Relaxed structures from a DFT study of a single Cu adatom at an A step (with a square microfacet), with Ni in every second site of its edge, of Cu(111)

They can include metastable forms and reference structures, such as a clean host or a free molecule. Learned potentials proposed many of the starting structures, and made any amorphous part.

A clean slab (Cu78Ni2), relaxed in r2SCAN+rVV10 with the first 40 atoms held:
80
Lattice="10.0709 0 0 0 10.3808 0 0 0 23.7" pbc="T T F"
Cu 0 1.221 2
Cu 2.518 1.221 2
Cu 5.035 1.221 2
Cu 7.553 1.221 2
Cu 1.259 9.465 2.432
Cu 3.777 9.465 2.432
Cu 6.294 9.465 2.432
Cu 8.812 9.465 2.432
Cu 0 7.328 2.864
Cu 2.518 7.328 2.864
Cu 5.035 7.328 2.864
Cu 7.553 7.328 2.864
Cu 1.259 5.19 3.295
Cu 3.777 5.19 3.295
Cu 6.294 5.19 3.295
Cu 8.812 5.19 3.295
Cu 0 3.053 3.727
Cu 2.518 3.053 3.727
Cu 5.035 3.053 3.727
Cu 7.553 3.053 3.727
Cu 1.259 0.916 4.159
Cu 3.777 0.916 4.159
Cu 6.294 0.916 4.159
Cu 8.812 0.916 4.159
Cu 0 9.16 4.591
Cu 2.518 9.16 4.591
Cu 5.035 9.16 4.591
Cu 7.553 9.16 4.591
Cu 1.259 7.022 5.022
Cu 3.777 7.022 5.022
Cu 6.294 7.022 5.022
Cu 8.812 7.022 5.022
Cu 0 4.885 5.454
Cu 2.518 4.885 5.454
Cu 5.035 4.885 5.454
Cu 7.553 4.885 5.454
Cu 1.259 2.748 5.886
Cu 3.777 2.748 5.886
Cu 6.294 2.748 5.886
Cu 8.812 2.748 5.886
Cu 0 0.596 6.313
Cu 2.517 0.596 6.313
Cu 5.036 0.596 6.313
Cu 7.553 0.596 6.313
Cu 1.259 8.849 6.751
Cu 6.294 8.849 6.751
Cu 3.777 8.852 6.754
Cu 8.812 8.852 6.754
Cu 2.519 6.704 7.167
Cu 5.034 6.704 7.167
Cu 7.554 6.704 7.167
Cu 10.07 6.704 7.167
Cu 1.259 4.564 7.594
Cu 3.777 4.56 7.598
Cu 6.294 4.564 7.594
Cu 8.812 4.56 7.598
Cu 0.002 2.402 8.007
Cu 2.516 2.402 8.007
Cu 5.037 2.402 8.007
Cu 7.551 2.402 8.007
Cu 1.259 0.265 8.523
Cu 3.777 0.277 8.533
Cu 6.294 0.265 8.523
Cu 8.812 0.277 8.533
Cu 2.52 8.523 8.892
Cu 5.033 8.523 8.892
Cu 7.555 8.523 8.892
Cu 10.069 8.523 8.892
Cu 1.259 6.401 9.304
Cu 3.777 6.398 9.307
Cu 6.294 6.401 9.304
Cu 8.812 6.398 9.307
Cu 2.52 4.289 9.74
Cu 5.034 4.289 9.74
Cu 7.555 4.289 9.74
Cu 10.069 4.289 9.74
Ni 3.777 2.229 10.022
Ni 8.812 2.229 10.022
Cu 1.259 2.202 10.084
Cu 6.294 2.202 10.084

A clean slab (Cu78Ni2), relaxed in PBEsol with the first 40 atoms held:
80
Lattice="10.08 0 0 0 10.3902 0 0 0 23.7213" pbc="T T F"
Cu 0 1.222 2.002
Cu 2.52 1.222 2.002
Cu 5.04 1.222 2.002
Cu 7.56 1.222 2.002
Cu 1.26 9.473 2.434
Cu 3.78 9.473 2.434
Cu 6.3 9.473 2.434
Cu 8.82 9.473 2.434
Cu 0 7.334 2.866
Cu 2.52 7.334 2.866
Cu 5.04 7.334 2.866
Cu 7.56 7.334 2.866
Cu 1.26 5.195 3.298
Cu 3.78 5.195 3.298
Cu 6.3 5.195 3.298
Cu 8.82 5.195 3.298
Cu 0 3.056 3.731
Cu 2.52 3.056 3.731
Cu 5.04 3.056 3.731
Cu 7.56 3.056 3.731
Cu 1.26 0.917 4.163
Cu 3.78 0.917 4.163
Cu 6.3 0.917 4.163
Cu 8.82 0.917 4.163
Cu 0 9.168 4.595
Cu 2.52 9.168 4.595
Cu 5.04 9.168 4.595
Cu 7.56 9.168 4.595
Cu 1.26 7.029 5.027
Cu 3.78 7.029 5.027
Cu 6.3 7.029 5.027
Cu 8.82 7.029 5.027
Cu 0 4.889 5.459
Cu 2.52 4.889 5.459
Cu 5.04 4.889 5.459
Cu 7.56 4.889 5.459
Cu 1.26 2.75 5.891
Cu 3.78 2.75 5.891
Cu 6.3 2.75 5.891
Cu 8.82 2.75 5.891
Cu 0 0.598 6.319
Cu 2.52 0.598 6.319
Cu 5.04 0.598 6.319
Cu 7.56 0.598 6.319
Cu 1.26 8.859 6.756
Cu 3.78 8.863 6.758
Cu 6.3 8.859 6.756
Cu 8.82 8.863 6.758
Cu 2.521 6.712 7.17
Cu 5.039 6.712 7.17
Cu 7.561 6.712 7.17
Cu 10.079 6.712 7.17
Cu 1.26 4.57 7.599
Cu 3.78 4.566 7.603
Cu 6.3 4.57 7.599
Cu 8.82 4.566 7.603
Cu 0.002 2.407 8.012
Cu 2.518 2.407 8.012
Cu 5.042 2.407 8.012
Cu 7.558 2.407 8.012
Cu 1.26 0.269 8.53
Cu 3.78 0.281 8.54
Cu 6.3 0.269 8.53
Cu 8.82 0.281 8.54
Cu 2.522 8.533 8.894
Cu 5.038 8.533 8.894
Cu 7.562 8.533 8.894
Cu 10.078 8.533 8.894
Cu 1.26 6.412 9.307
Cu 3.78 6.409 9.31
Cu 6.3 6.412 9.307
Cu 8.82 6.409 9.31
Cu 2.522 4.302 9.744
Cu 5.038 4.302 9.744
Cu 7.562 4.302 9.744
Cu 10.078 4.302 9.744
Ni 3.78 2.244 10.023
Ni 8.82 2.244 10.023
Cu 1.26 2.216 10.087
Cu 6.3 2.216 10.087

A clean slab (Cu78Ni2), relaxed in RPBE with the first 40 atoms held:
80
Lattice="10.3891 0 0 0 10.7089 0 0 0 24.4489" pbc="T T F"
Cu 0 1.26 2.063
Cu 2.597 1.26 2.063
Cu 5.194 1.26 2.063
Cu 7.792 1.26 2.063
Cu 1.299 9.764 2.509
Cu 3.896 9.764 2.509
Cu 6.493 9.764 2.509
Cu 9.091 9.764 2.509
Cu 0 7.559 2.954
Cu 2.597 7.559 2.954
Cu 5.194 7.559 2.954
Cu 7.792 7.559 2.954
Cu 1.299 5.354 3.4
Cu 3.896 5.354 3.4
Cu 6.493 5.354 3.4
Cu 9.091 5.354 3.4
Cu 0 3.15 3.845
Cu 2.597 3.15 3.845
Cu 5.194 3.15 3.845
Cu 7.792 3.15 3.845
Cu 1.299 0.945 4.29
Cu 3.896 0.945 4.29
Cu 6.493 0.945 4.29
Cu 9.091 0.945 4.29
Cu 0 9.449 4.736
Cu 2.597 9.449 4.736
Cu 5.194 9.449 4.736
Cu 7.792 9.449 4.736
Cu 1.299 7.244 5.181
Cu 3.896 7.244 5.181
Cu 6.493 7.244 5.181
Cu 9.091 7.244 5.181
Cu 0 5.04 5.627
Cu 2.597 5.04 5.627
Cu 5.194 5.04 5.627
Cu 7.792 5.04 5.627
Cu 1.299 2.835 6.072
Cu 3.896 2.835 6.072
Cu 6.493 2.835 6.072
Cu 9.091 2.835 6.072
Cu 0 0.616 6.506
Cu 2.597 0.616 6.506
Cu 5.195 0.616 6.506
Cu 7.792 0.616 6.506
Cu 1.299 9.13 6.957
Cu 3.896 9.135 6.96
Cu 6.493 9.13 6.957
Cu 9.091 9.135 6.96
Cu 2.599 6.915 7.386
Cu 5.193 6.915 7.386
Cu 7.793 6.915 7.386
Cu 10.388 6.915 7.386
Cu 1.299 4.708 7.828
Cu 3.896 4.703 7.833
Cu 6.493 4.708 7.828
Cu 9.091 4.703 7.833
Cu 0.002 2.475 8.258
Cu 2.595 2.475 8.258
Cu 5.197 2.475 8.258
Cu 7.79 2.475 8.258
Cu 1.299 0.274 8.784
Cu 3.896 0.288 8.798
Cu 6.493 0.274 8.784
Cu 9.091 0.288 8.798
Cu 2.599 8.791 9.159
Cu 5.192 8.791 9.159
Cu 7.794 8.791 9.159
Cu 10.387 8.791 9.159
Cu 1.299 6.603 9.589
Cu 3.896 6.602 9.592
Cu 6.493 6.603 9.589
Cu 9.091 6.602 9.592
Cu 2.6 4.43 10.044
Cu 5.192 4.43 10.044
Cu 7.794 4.43 10.044
Cu 10.387 4.43 10.044
Ni 3.896 2.318 10.322
Ni 9.091 2.318 10.322
Cu 1.299 2.282 10.399
Cu 6.493 2.282 10.399
